Relaxed point defects in BiNbO4 (P-1)

Each is one defect in a periodic cell, named by the atoms that it adds and removes. Nearby atoms may have rearranged, and its site needn't be the most stable one. Unless it was free, the lattice is the bulk crystal's, which may come from another functional.

Nb in place of one O atom (Bi12Nb13O47, charge -3), loosely relaxed in r2SCAN:
72
Lattice="5.5371 -7.927 0.0906 5.5103 -1.987 -7.718 11.0714 7.1003 0.1116" pbc="T T T"
O 9.739 -7.247 -7.312
O 9.918 0.327 -7.255
O 15.582 0.157 -7.192
Bi 12.411 -8.239 -6.918
Bi 12.178 -0.833 -6.778
O 8.671 -3.368 -6.692
O 5.917 -2.449 -6.632
Bi 17.72 -1.031 -6.644
O 14.041 4.184 -6.585
O 14.102 -3.511 -6.515
O 11.36 -2.811 -6.405
O 16.844 -3.046 -6.235
Nb 12.379 3.19 -6.165
Nb 12.459 -4.482 -6.056
Nb 6.952 -4.216 -6.132
O 13.299 1.403 -5.898
O 7.725 -6.098 -5.816
O 13.296 -6.275 -5.72
O 10.665 -5.274 -5.547
O 10.631 2.404 -5.498
O 16.169 2.22 -5.423
Nb 9.534 -6.782 -5.296
Nb 9.53 0.873 -5.348
Nb 15.012 0.73 -5.213
O 13.72 -1.075 -5.143
O 19.179 -1.393 -4.953
O 5.297 -0.263 -5.004
O 16.337 -0.745 -4.794
O 10.757 -0.564 -4.838
Bi 9.603 -2.619 -4.653
Nb 6.72 -2.009 -4.711
Bi 15.064 -2.71 -4.605
Bi 14.767 4.783 -4.557
O 12.906 3.672 -4.19
O 12.905 -3.982 -4.129
O 7.629 -3.92 -4.121
O 9.283 -6.446 -3.339
O 14.635 0.974 -3.334
O 9.152 1.2 -3.301
Bi 7.006 -7.694 -2.898
O 5.809 -2.115 -2.834
Bi 12.514 -0.308 -2.803
Bi 7.192 0.23 -2.841
O 16.854 -2.543 -2.566
O 11.324 -2.275 -2.556
O 2.866 -1.459 -2.541
O 13.958 -1.964 -2.381
O 8.348 -1.68 -2.309
Nb 12.631 -3.71 -2.179
Nb 7.103 -3.526 -2.157
O 5.889 -4.97 -2.123
O 11.509 2.344 -2.116
Nb 12.586 3.921 -2.121
O 11.556 -5.272 -1.964
O 14.372 3.213 -1.723
O 8.885 3.518 -1.651
O 8.868 -4.22 -1.554
Nb 9.716 -6.02 -1.438
Nb 9.737 1.749 -1.35
O 16.27 -0.258 -1.262
Nb 15.144 1.392 -1.33
O 10.794 0.008 -1.177
O 5.316 0.244 -1.22
O 2.555 0.867 -1.059
O 13.525 0.376 -0.931
Bi 4.431 -1.708 -0.793
O 8.131 0.727 -0.847
Bi 9.927 5.74 -0.771
Bi 9.888 -1.935 -0.732
O 6.637 -2.96 -0.286
O 12.156 4.382 -0.293
O 12.183 -3.197 -0.229

Nb in place of one O atom (Bi12Nb13O47, charge +2, atomic moments summing to 0.9 μB), loosely relaxed in r2SCAN:
72
Lattice="5.5371 -7.927 0.0906 5.5103 -1.987 -7.718 11.0714 7.1003 0.1116" pbc="T T T"
O 9.934 -7.248 -7.267
O 15.611 0.15 -7.216
O 9.81 0.411 -7.218
Bi 12.403 -8.289 -6.832
O 8.581 -3.303 -6.682
Bi 12.236 -0.79 -6.717
Bi 17.788 -1.055 -6.614
O 19.524 -3.748 -6.517
O 14.147 -3.629 -6.476
O 5.998 -2.451 -6.371
Nb 7.025 -4.338 -6.252
O 11.462 -2.803 -6.287
Nb 12.388 3.17 -6.298
Nb 12.502 -4.522 -6.21
O 16.858 -3.031 -6.179
O 7.842 -6.097 -5.921
O 13.331 1.444 -5.948
O 13.309 -6.323 -5.708
O 10.694 -5.204 -5.425
O 16.226 2.204 -5.419
O 10.682 2.477 -5.338
Nb 9.614 -6.743 -5.156
O 13.817 -1.052 -5.213
Nb 9.549 1.039 -5.179
Nb 15.036 0.752 -5.147
O 19.293 -1.355 -4.984
O 10.714 -0.53 -4.899
O 5.443 -0.202 -4.937
O 16.398 -0.704 -4.794
Bi 15.187 -2.724 -4.67
Bi 9.791 -2.621 -4.713
Bi 14.749 4.767 -4.56
Nb 6.764 -1.973 -4.52
O 7.577 -3.94 -4.259
O 12.907 3.674 -4.183
O 12.945 -4.047 -4.108
O 9.267 -6.486 -3.31
O 14.624 0.965 -3.334
O 9.08 1.169 -3.324
Bi 6.952 -7.672 -2.878
Bi 12.544 -0.279 -2.761
O 11.214 -2.358 -2.698
O 5.674 -2.088 -2.742
O 8.222 -1.704 -2.673
Bi 6.962 0.366 -2.684
O 16.802 -2.58 -2.558
O 2.805 -1.466 -2.531
Nb 12.623 -3.753 -2.305
Nb 7.077 -3.543 -2.305
O 5.877 -5 -2.216
O 13.826 -2.016 -2.235
O 11.431 2.341 -2.186
Nb 12.551 3.862 -2.229
O 11.541 -5.336 -1.976
O 8.884 -4.175 -1.673
O 14.328 3.193 -1.678
O 8.763 3.42 -1.613
Nb 9.664 -5.932 -1.275
Nb 9.735 1.718 -1.271
O 16.3 -0.274 -1.198
O 10.833 -0.005 -1.236
Nb 15.195 1.442 -1.236
O 5.266 0.276 -1.143
O 8.087 -6.999 -0.981
Bi 9.82 -1.928 -0.95
Bi 4.32 -1.702 -0.911
O 13.585 0.432 -0.932
O 8.148 0.604 -0.848
Bi 9.922 5.703 -0.812
O 11.909 -3.15 -0.263
O 6.714 -2.995 -0.312
O 12.155 4.352 -0.306

Nb in place of one O atom (Bi12Nb13O47, charge +4, atomic moments summing to 0.9 μB), loosely relaxed in r2SCAN:
72
Lattice="5.5371 -7.927 0.0906 5.5103 -1.987 -7.718 11.0714 7.1003 0.1116" pbc="T T T"
O 10.084 -7.345 -7.274
O 10.012 0.438 -7.311
Bi 12.229 -0.772 -7.243
O 15.62 0.019 -7.188
Bi 6.711 -0.654 -6.913
O 8.409 -3.2 -6.684
Bi 17.77 -1.186 -6.739
O 5.688 -2.559 -6.561
O 14.067 4.032 -6.606
Nb 6.915 -4.371 -6.309
O 16.91 -3.127 -6.289
Nb 12.435 3.078 -6.264
O 11.865 -2.679 -6.224
Nb 12.25 -4.689 -6.108
O 7.791 -6.044 -5.991
O 13.465 -6.136 -5.877
O 13.373 1.354 -5.781
O 10.541 -5.241 -5.668
O 16.184 2.19 -5.437
O 10.756 2.409 -5.339
Nb 9.503 -6.91 -5.192
O 13.918 -1.224 -5.242
O 8.237 -0.752 -5.234
Nb 15.107 0.633 -5.232
Nb 9.605 0.91 -5.191
O 19.395 -1.437 -5.134
O 5.413 -0.246 -4.973
O 10.979 -0.494 -4.867
O 16.512 -0.837 -4.83
Bi 15.198 4.728 -4.795
Bi 9.205 -2.575 -4.674
Bi 15.543 -2.8 -4.406
O 12.807 -4.016 -4.276
O 7.334 -3.662 -4.282
Nb 12.367 -1.984 -4.239
O 12.972 3.681 -4.207
O 9.251 -6.474 -3.402
O 9.118 1.195 -3.365
O 14.905 0.843 -3.342
Bi 6.954 0.005 -2.968
Bi 7.014 -7.645 -2.878
Bi 12.604 0.567 -2.885
O 16.85 -2.503 -2.665
O 13.877 -2.342 -2.704
O 5.704 -2.019 -2.692
O 8.372 -1.729 -2.673
O 11.115 -2.368 -2.626
O 2.769 -1.487 -2.435
Nb 12.691 3.861 -2.367
Nb 7.009 -3.438 -2.29
O 11.476 -5.389 -2.186
O 5.984 -4.982 -2.151
O 11.046 2.829 -2.152
Nb 12.532 -3.782 -2.098
O 8.82 -4.137 -1.739
O 14.329 3.108 -1.571
Nb 9.663 -5.828 -1.33
O 10.952 0.159 -1.336
Nb 9.669 1.776 -1.328
O 8.49 3.286 -1.28
Nb 15.297 1.392 -1.246
O 16.505 -0.288 -1.133
O 5.355 0.296 -1.144
O 8.169 -6.972 -1.008
Bi 9.805 -1.67 -0.998
O 13.76 0.27 -0.99
O 8.213 0.351 -0.951
Bi 4.319 -1.636 -0.896
Bi 10.058 5.716 -0.738
O 6.79 -2.775 -0.347
O 12.046 4.484 -0.328
O 11.954 -3.277 -0.246

Nb in place of one O atom (Bi12Nb13O47, charge +6, atomic moments summing to 0.9 μB), loosely relaxed in r2SCAN:
72
Lattice="5.5371 -7.927 0.0906 5.5103 -1.987 -7.718 11.0714 7.1003 0.1116" pbc="T T T"
O 10.088 -7.296 -7.278
Bi 12.197 -0.704 -7.252
O 10.012 0.475 -7.346
O 15.545 0.091 -7.194
Bi 6.71 -0.643 -6.895
O 8.375 -3.222 -6.705
Bi 17.721 -1.168 -6.681
O 5.661 -2.556 -6.575
O 14.074 4.094 -6.546
Nb 6.886 -4.391 -6.31
O 11.948 -2.749 -6.334
Nb 12.243 -4.755 -6.157
O 16.895 -3.135 -6.17
Nb 12.463 3.114 -6.21
O 7.768 -6.051 -5.997
O 13.344 1.353 -5.885
O 13.456 -6.175 -5.802
O 10.53 -5.229 -5.661
O 16.157 2.198 -5.392
O 10.778 2.354 -5.363
O 13.801 -1.166 -5.268
Nb 9.48 -6.906 -5.198
O 8.221 -0.78 -5.222
Nb 15.038 0.693 -5.176
Nb 9.609 0.888 -5.218
O 19.367 -1.42 -5.099
O 10.964 -0.637 -4.97
O 5.391 -0.253 -4.978
O 16.385 -0.794 -4.769
Bi 9.162 -2.619 -4.684
Bi 15.21 4.76 -4.737
Bi 15.508 -2.775 -4.366
Nb 12.324 -2.067 -4.385
O 12.816 -4.017 -4.304
O 7.288 -3.664 -4.313
O 12.985 3.605 -4.146
O 9.246 -6.451 -3.404
O 9.308 1.097 -3.364
O 14.675 0.961 -3.315
Bi 6.989 -0.004 -2.988
Bi 6.995 -7.605 -2.86
O 13.731 -2.102 -2.823
O 11.144 -2.376 -2.681
O 5.739 -1.998 -2.676
Bi 12.504 0.37 -2.657
O 16.819 -2.574 -2.639
O 8.369 -1.73 -2.636
O 2.771 -1.415 -2.393
Nb 7.004 -3.455 -2.323
Nb 12.71 3.955 -2.322
O 5.953 -5.001 -2.229
O 11.55 -5.315 -2.123
Nb 12.635 -3.772 -2.113
O 11.566 2.341 -2.07
O 8.849 -4.12 -1.821
O 8.829 3.413 -1.659
O 14.363 3.203 -1.565
Nb 9.661 -5.835 -1.363
Nb 9.714 1.717 -1.306
O 16.439 -0.251 -1.17
O 5.346 0.34 -1.198
Nb 15.301 1.468 -1.245
O 10.911 0.008 -1.132
O 8.133 -6.906 -1.016
Bi 9.831 -1.888 -1.001
O 8.199 0.521 -1.013
Bi 4.337 -1.604 -0.883
O 13.693 0.398 -0.889
Bi 10.045 5.768 -0.642
O 6.782 -2.921 -0.357
O 12.141 -3.204 -0.285
O 11.95 4.448 -0.325

Bi in place of one O atom (Bi13Nb12O47, charge +1), loosely relaxed in r2SCAN:
72
Lattice="5.5371 -7.927 0.0906 5.5103 -1.987 -7.718 11.0714 7.1003 0.1116" pbc="T T T"
O 9.647 -7.341 -7.284
O 9.93 0.757 -7.307
O 15.624 0.14 -7.159
Bi 12.046 -8.433 -7.071
O 8.55 -3.679 -6.613
O 14.085 -3.537 -6.6
Bi 17.816 -1.052 -6.589
Bi 12.102 -0.888 -6.641
O 14.129 4.232 -6.614
O 5.86 -2.559 -6.538
Nb 12.51 -4.563 -6.252
Nb 6.862 -4.379 -6.347
O 16.908 -3.019 -6.26
Nb 12.544 3.253 -6.284
O 11.418 -2.915 -5.945
O 13.26 1.395 -5.925
O 13.352 -6.309 -5.803
O 7.625 -6.105 -5.693
O 10.724 -5.451 -5.57
O 16.07 2.243 -5.332
O 10.756 2.747 -5.278
Nb 9.481 -6.858 -5.175
O 13.723 -1.064 -5.155
Nb 14.974 0.722 -5.181
Bi 8.45 -1.473 -5.108
Nb 9.571 1.365 -5.098
O 5.296 -0.32 -5.034
O 10.552 -0.273 -4.952
O 19.277 -1.452 -4.919
Bi 4.207 -2.32 -4.829
O 16.351 -0.73 -4.811
Bi 15.176 -2.694 -4.666
O 7.263 -3.552 -4.262
Bi 10.076 -3.603 -4.176
O 13.089 3.641 -4.214
O 13.034 -4.15 -4.105
O 9.274 -6.452 -3.346
O 14.579 0.898 -3.32
O 9.045 1.375 -3.285
Bi 7.019 -7.683 -2.932
Bi 12.494 -0.346 -2.833
Bi 6.961 0.01 -2.82
O 16.788 -2.604 -2.663
O 11.287 -2.405 -2.706
O 5.651 -1.975 -2.7
Nb 6.99 -3.447 -2.37
O 13.883 -2.018 -2.399
O 2.704 -1.432 -2.356
Nb 12.572 3.847 -2.417
Nb 12.768 -3.823 -2.262
O 11.448 2.353 -2.185
O 5.808 -4.899 -2.111
O 11.447 -5.188 -2.009
O 8.144 -1.681 -2.021
O 8.795 -4.158 -1.877
O 14.289 3.202 -1.642
O 8.915 3.519 -1.587
O 10.685 -0.059 -1.281
Nb 15.066 1.419 -1.316
Nb 9.693 -5.889 -1.193
O 16.324 -0.23 -1.187
Nb 9.687 1.666 -1.226
O 8.01 -6.835 -1.015
O 5.139 0.334 -0.974
O 13.491 0.349 -0.993
Bi 4.282 -1.727 -0.88
Bi 9.944 5.677 -0.877
Bi 9.878 -2.032 -0.767
O 8.028 0.861 -0.827
O 12.241 -3.129 -0.267
O 6.547 -3 -0.287
O 12.006 4.296 -0.306

Bi in place of one O atom (Bi13Nb12O47, charge +3), loosely relaxed in r2SCAN:
72
Lattice="5.5371 -7.927 0.0906 5.5103 -1.987 -7.718 11.0714 7.1003 0.1116" pbc="T T T"
O 9.965 -7.46 -7.319
O 15.537 0.068 -7.176
O 9.825 0.671 -7.243
Bi 11.98 -8.484 -6.991
O 8.306 -3.102 -6.789
O 5.65 -2.522 -6.58
Bi 17.766 -1.065 -6.633
Bi 12.16 -0.894 -6.593
O 14.052 4.195 -6.61
O 14.173 -3.512 -6.483
Nb 12.593 -4.511 -6.308
Nb 6.867 -4.308 -6.346
O 16.916 -2.994 -6.164
Nb 12.47 3.226 -6.25
O 11.433 -2.911 -6.091
O 7.806 -5.948 -5.926
O 13.272 1.412 -5.908
O 10.721 -5.417 -5.779
O 13.318 -6.27 -5.726
O 16.118 2.24 -5.431
Nb 9.546 -6.864 -5.259
Nb 14.992 0.728 -5.209
O 10.707 2.715 -5.235
O 13.74 -1.045 -5.094
Nb 9.553 1.289 -5.126
O 19.315 -1.387 -5.025
O 5.362 -0.305 -4.995
Bi 8.728 -1.758 -4.908
O 10.664 -0.309 -4.921
O 16.38 -0.694 -4.81
Bi 15.201 4.8 -4.729
Bi 15.22 -2.697 -4.63
O 7.227 -3.525 -4.353
O 13.077 3.637 -4.177
O 12.891 -4.071 -4.022
Bi 10.357 -3.95 -4.001
O 9.378 -6.316 -3.467
O 14.656 0.931 -3.327
O 9.028 1.261 -3.302
Bi 6.983 -7.699 -2.918
Bi 12.5 -0.34 -2.834
Bi 6.806 0.185 -2.697
O 16.824 -2.578 -2.638
O 11.259 -2.348 -2.636
O 5.658 -1.969 -2.632
O 8.262 -1.561 -2.596
Nb 6.96 -3.417 -2.44
Nb 12.567 3.86 -2.382
O 13.855 -1.996 -2.276
O 2.74 -1.433 -2.342
O 5.849 -4.881 -2.199
O 11.41 2.38 -2.163
Nb 12.82 -3.747 -2.134
O 11.478 -5.195 -1.951
O 8.874 -4.09 -1.971
O 14.279 3.191 -1.542
O 8.909 3.481 -1.538
Nb 15.094 1.43 -1.379
Nb 9.69 1.624 -1.27
Nb 9.648 -5.833 -1.184
O 16.409 -0.227 -1.202
O 10.78 -0.029 -1.247
O 8.011 -6.756 -1.086
O 5.129 0.336 -1.117
Bi 9.797 -1.974 -0.955
O 13.551 0.403 -0.973
O 8.024 0.694 -0.893
Bi 4.248 -1.705 -0.82
Bi 10 5.726 -0.766
O 6.901 -2.897 -0.413
O 12.006 4.358 -0.301
O 12.06 -3.132 -0.23

Bi in place of one O atom (Bi13Nb12O47, charge +5), loosely relaxed in r2SCAN:
72
Lattice="5.5371 -7.927 0.0906 5.5103 -1.987 -7.718 11.0714 7.1003 0.1116" pbc="T T T"
Bi 11.869 -8.256 -7.48
O 9.8 -7.34 -7.326
O 9.826 0.673 -7.284
O 15.687 0.123 -7.222
Bi 12.189 -0.828 -6.709
O 19.614 -3.698 -6.558
Bi 17.817 -1.134 -6.624
O 14.262 -3.737 -6.455
O 5.994 -2.344 -6.452
Nb 6.906 -4.372 -6.309
Nb 12.475 3.186 -6.31
O 8.545 -3.116 -6.234
O 16.914 -3.069 -6.158
O 11.601 -2.889 -6.197
Nb 12.688 -4.67 -6.149
O 13.406 1.415 -6.024
O 7.83 -5.948 -5.839
O 13.34 -6.456 -5.611
O 16.175 2.258 -5.555
O 10.739 -5.246 -5.473
Nb 15.043 0.709 -5.257
Nb 9.628 -6.805 -5.159
O 13.832 -1.047 -5.22
O 10.896 2.383 -5.245
Nb 9.613 1.06 -5.102
Bi 7.474 -1.595 -4.994
O 19.316 -1.347 -4.964
O 10.299 -0.723 -4.99
O 5.404 -0.233 -4.965
O 16.431 -0.721 -4.838
Bi 15.077 4.816 -4.703
Bi 10.215 -3.206 -4.606
Bi 15.222 -2.693 -4.631
O 7.012 -3.53 -4.199
O 13.105 3.643 -4.231
O 12.9 -4.076 -4.086
O 9.26 -6.451 -3.361
O 14.714 0.986 -3.382
O 9.095 1.204 -3.263
Bi 7.066 -7.664 -3.029
Bi 12.507 -0.371 -2.844
O 11.304 -2.347 -2.675
O 16.832 -2.555 -2.649
O 2.832 -1.421 -2.58
O 5.606 -1.999 -2.485
O 8.186 -1.642 -2.497
Bi 6.871 0.313 -2.506
Nb 12.591 3.936 -2.441
O 13.886 -2.008 -2.309
Nb 12.71 -3.803 -2.223
Nb 6.943 -3.418 -2.222
O 11.446 2.466 -2.126
O 11.502 -5.301 -1.973
O 5.941 -5.019 -1.935
O 8.796 -4.142 -1.865
O 14.336 3.27 -1.661
O 8.842 3.462 -1.602
Nb 14.999 1.5 -1.436
O 10.802 -0.014 -1.293
Nb 9.784 1.696 -1.295
Nb 9.637 -5.813 -1.226
O 16.288 -0.246 -1.168
O 8.097 -6.979 -1.017
Bi 9.816 -1.962 -0.984
O 5.227 0.358 -1.007
O 13.493 0.432 -1.05
Bi 4.178 -1.589 -0.876
O 8.081 0.719 -0.759
Bi 9.918 5.679 -0.843
O 12.07 -3.155 -0.278
O 12.313 4.536 -0.318
O 6.757 -3.053 -0.237

Bi in place of one O atom (Bi13Nb12O47, charge -1), loosely relaxed in r2SCAN:
72
Lattice="5.5371 -7.927 0.0906 5.5103 -1.987 -7.718 11.0714 7.1003 0.1116" pbc="T T T"
O 9.588 -7.247 -7.273
O 10.127 0.634 -7.328
Bi 11.997 -8.463 -7.103
O 15.648 0.142 -7.145
O 14.035 -3.396 -6.653
O 19.625 -3.607 -6.567
O 5.808 -2.593 -6.584
Bi 17.84 -0.992 -6.62
Bi 12.125 -0.887 -6.599
O 8.624 -3.693 -6.522
Nb 6.893 -4.341 -6.32
O 16.926 -2.914 -6.317
Nb 12.508 3.238 -6.34
Nb 12.541 -4.566 -6.228
O 13.38 1.477 -6.035
O 13.529 -6.165 -5.891
O 11.4 -2.874 -5.899
O 7.625 -6.078 -5.651
O 16.215 -5.092 -5.554
O 10.794 -5.437 -5.488
Bi 8.441 -1.15 -5.266
O 16.113 2.248 -5.327
Nb 9.478 -6.795 -5.171
Nb 15.01 0.732 -5.164
O 13.784 -1.031 -5.146
O 5.213 -0.319 -5.044
Nb 9.721 1.295 -5.008
O 19.239 -1.413 -4.904
Bi 15.207 -2.704 -4.751
O 16.389 -0.689 -4.782
O 11.221 0.13 -4.777
Bi 15.199 4.802 -4.746
Bi 9.885 -3.394 -4.331
O 13.009 3.636 -4.259
O 7.279 -3.772 -4.168
O 13.103 -4.106 -4.139
O 9.232 -6.47 -3.324
O 14.564 0.951 -3.319
O 9.086 1.427 -3.258
Bi 7.041 -7.688 -2.948
Bi 6.955 -0.084 -2.907
Bi 12.483 -0.377 -2.819
O 11.26 -2.407 -2.746
O 5.656 -2.031 -2.723
O 16.809 -2.606 -2.631
O 13.916 -2.052 -2.386
O 2.751 -1.445 -2.439
Nb 12.572 3.847 -2.432
Nb 12.731 -3.819 -2.318
Nb 7.012 -3.512 -2.34
O 11.448 2.371 -2.171
O 11.453 -5.215 -2.073
O 8.183 -1.73 -2.106
O 5.823 -4.955 -2.01
O 8.763 -4.2 -1.724
O 14.313 3.203 -1.717
O 8.845 3.487 -1.555
O 10.669 -0.06 -1.305
Nb 15.048 1.419 -1.304
Nb 9.729 -5.932 -1.199
O 16.242 -0.27 -1.196
Nb 9.653 1.668 -1.208
O 8.018 -6.886 -0.971
O 5.147 0.27 -1.038
Bi 4.305 -1.753 -0.915
O 13.497 0.37 -0.943
Bi 9.907 5.645 -0.857
Bi 9.868 -2.025 -0.752
O 8.047 0.821 -0.842
O 12.234 -3.075 -0.342
O 6.5 -2.926 -0.274
O 12.131 4.289 -0.286

Bi in place of one O atom (Bi13Nb12O47, charge +2, atomic moments summing to 0.8 μB), loosely relaxed in r2SCAN:
72
Lattice="5.5371 -7.927 0.0906 5.5103 -1.987 -7.718 11.0714 7.1003 0.1116" pbc="T T T"
O 9.824 -7.412 -7.299
O 9.884 0.679 -7.269
O 15.558 0.094 -7.159
Bi 12.004 -8.45 -7.017
O 8.358 -3.33 -6.783
Bi 17.784 -1.073 -6.609
Bi 12.12 -0.895 -6.589
O 14.081 4.208 -6.595
O 14.108 -3.514 -6.544
O 5.736 -2.525 -6.548
Nb 6.832 -4.354 -6.355
Nb 12.537 -4.551 -6.268
Nb 12.505 3.231 -6.254
O 16.904 -3.017 -6.204
O 11.414 -2.917 -5.998
O 7.723 -6.016 -5.851
O 13.243 1.386 -5.902
O 13.326 -6.306 -5.753
O 10.688 -5.415 -5.687
O 16.068 2.25 -5.376
O 10.709 2.722 -5.26
Nb 9.503 -6.854 -5.206
Nb 14.969 0.723 -5.183
Bi 8.576 -1.638 -5.068
O 13.715 -1.057 -5.104
Nb 9.555 1.305 -5.111
O 19.287 -1.411 -4.971
O 5.327 -0.299 -4.998
O 10.607 -0.311 -4.922
O 16.35 -0.714 -4.802
Bi 15.241 4.804 -4.719
Bi 15.183 -2.701 -4.643
O 7.265 -3.563 -4.316
O 13.066 3.629 -4.185
O 12.944 -4.129 -4.061
Bi 10.231 -3.755 -4.064
O 9.307 -6.371 -3.403
O 14.597 0.918 -3.316
O 9.035 1.296 -3.29
Bi 6.992 -7.704 -2.904
Bi 12.494 -0.347 -2.812
O 5.658 -1.993 -2.684
Bi 6.882 0.088 -2.713
O 16.8 -2.592 -2.64
O 11.275 -2.384 -2.643
Nb 6.988 -3.436 -2.412
O 13.868 -2.018 -2.351
Nb 12.552 3.84 -2.391
O 8.209 -1.641 -2.26
O 2.721 -1.451 -2.346
Nb 12.796 -3.809 -2.193
O 11.427 2.337 -2.178
O 5.822 -4.887 -2.143
O 11.479 -5.214 -1.961
O 8.843 -4.138 -1.914
O 14.256 3.188 -1.563
O 8.929 3.499 -1.574
Nb 15.081 1.423 -1.341
Nb 9.669 -5.872 -1.196
O 16.374 -0.224 -1.192
O 10.725 -0.056 -1.235
Nb 9.688 1.637 -1.243
O 5.15 0.304 -1.102
O 8.022 -6.822 -1.025
O 13.529 0.353 -0.964
Bi 4.265 -1.747 -0.86
O 8.011 0.79 -0.87
Bi 9.838 -2.023 -0.824
Bi 9.951 5.714 -0.819
O 6.717 -2.971 -0.338
O 11.935 4.305 -0.302
O 12.177 -3.143 -0.242

Bi in place of one O atom (Bi13Nb12O47, charge +4, atomic moments summing to 0.8 μB), loosely relaxed in r2SCAN:
72
Lattice="5.5371 -7.927 0.0906 5.5103 -1.987 -7.718 11.0714 7.1003 0.1116" pbc="T T T"
O 10.007 -7.414 -7.333
O 15.513 0.091 -7.183
O 9.83 0.607 -7.2
Bi 11.942 -8.504 -7.057
O 8.321 -3.082 -6.776
Bi 17.751 -1.065 -6.667
O 5.641 -2.54 -6.586
Bi 12.165 -0.916 -6.585
O 14.051 4.188 -6.621
O 14.144 -3.495 -6.448
Nb 12.572 -4.5 -6.299
Nb 6.885 -4.323 -6.331
O 16.911 -2.997 -6.189
O 11.379 -2.912 -6.167
Nb 12.476 3.228 -6.242
O 7.836 -5.952 -5.957
O 13.279 1.43 -5.885
O 13.356 -6.259 -5.714
O 10.773 -5.436 -5.675
O 16.155 2.231 -5.409
Nb 9.552 -6.909 -5.273
Nb 14.995 0.726 -5.219
O 10.708 2.742 -5.222
O 19.324 -1.396 -5.055
O 13.742 -1.036 -5.077
Nb 9.582 1.302 -5.123
O 5.372 -0.331 -4.993
Bi 8.763 -1.796 -4.928
O 10.685 -0.315 -4.895
O 16.38 -0.702 -4.826
Bi 15.202 4.784 -4.722
Bi 15.235 -2.687 -4.639
O 7.319 -3.524 -4.348
O 13.069 3.65 -4.188
O 12.753 -4.049 -4.006
Bi 10.388 -4.109 -3.875
O 9.349 -6.316 -3.481
O 14.672 0.931 -3.325
O 9.042 1.251 -3.303
Bi 18.053 -0.593 -2.825
Bi 12.462 -0.315 -2.846
Bi 6.81 0.164 -2.712
O 16.821 -2.565 -2.635
O 11.221 -2.314 -2.618
O 5.685 -1.967 -2.631
O 8.293 -1.578 -2.631
Nb 6.975 -3.429 -2.422
O 2.748 -1.421 -2.362
Nb 12.561 3.878 -2.389
O 13.833 -1.975 -2.264
O 5.857 -4.889 -2.231
O 11.406 2.4 -2.161
O 11.373 -5.143 -2.062
Nb 12.825 -3.662 -2.097
O 8.863 -4.102 -1.919
O 14.284 3.208 -1.552
O 8.887 3.482 -1.566
Nb 15.079 1.452 -1.412
Nb 9.676 1.632 -1.283
O 16.418 -0.22 -1.173
O 10.791 -0.002 -1.227
O 7.992 -6.76 -1.096
Nb 9.635 -5.861 -1.147
O 5.137 0.346 -1.141
Bi 9.782 -1.946 -0.955
O 13.555 0.429 -0.972
O 8.022 0.677 -0.909
Bi 4.251 -1.701 -0.827
Bi 10.035 5.724 -0.736
O 6.887 -2.915 -0.405
O 12.026 4.378 -0.296
O 12.046 -3.187 -0.227
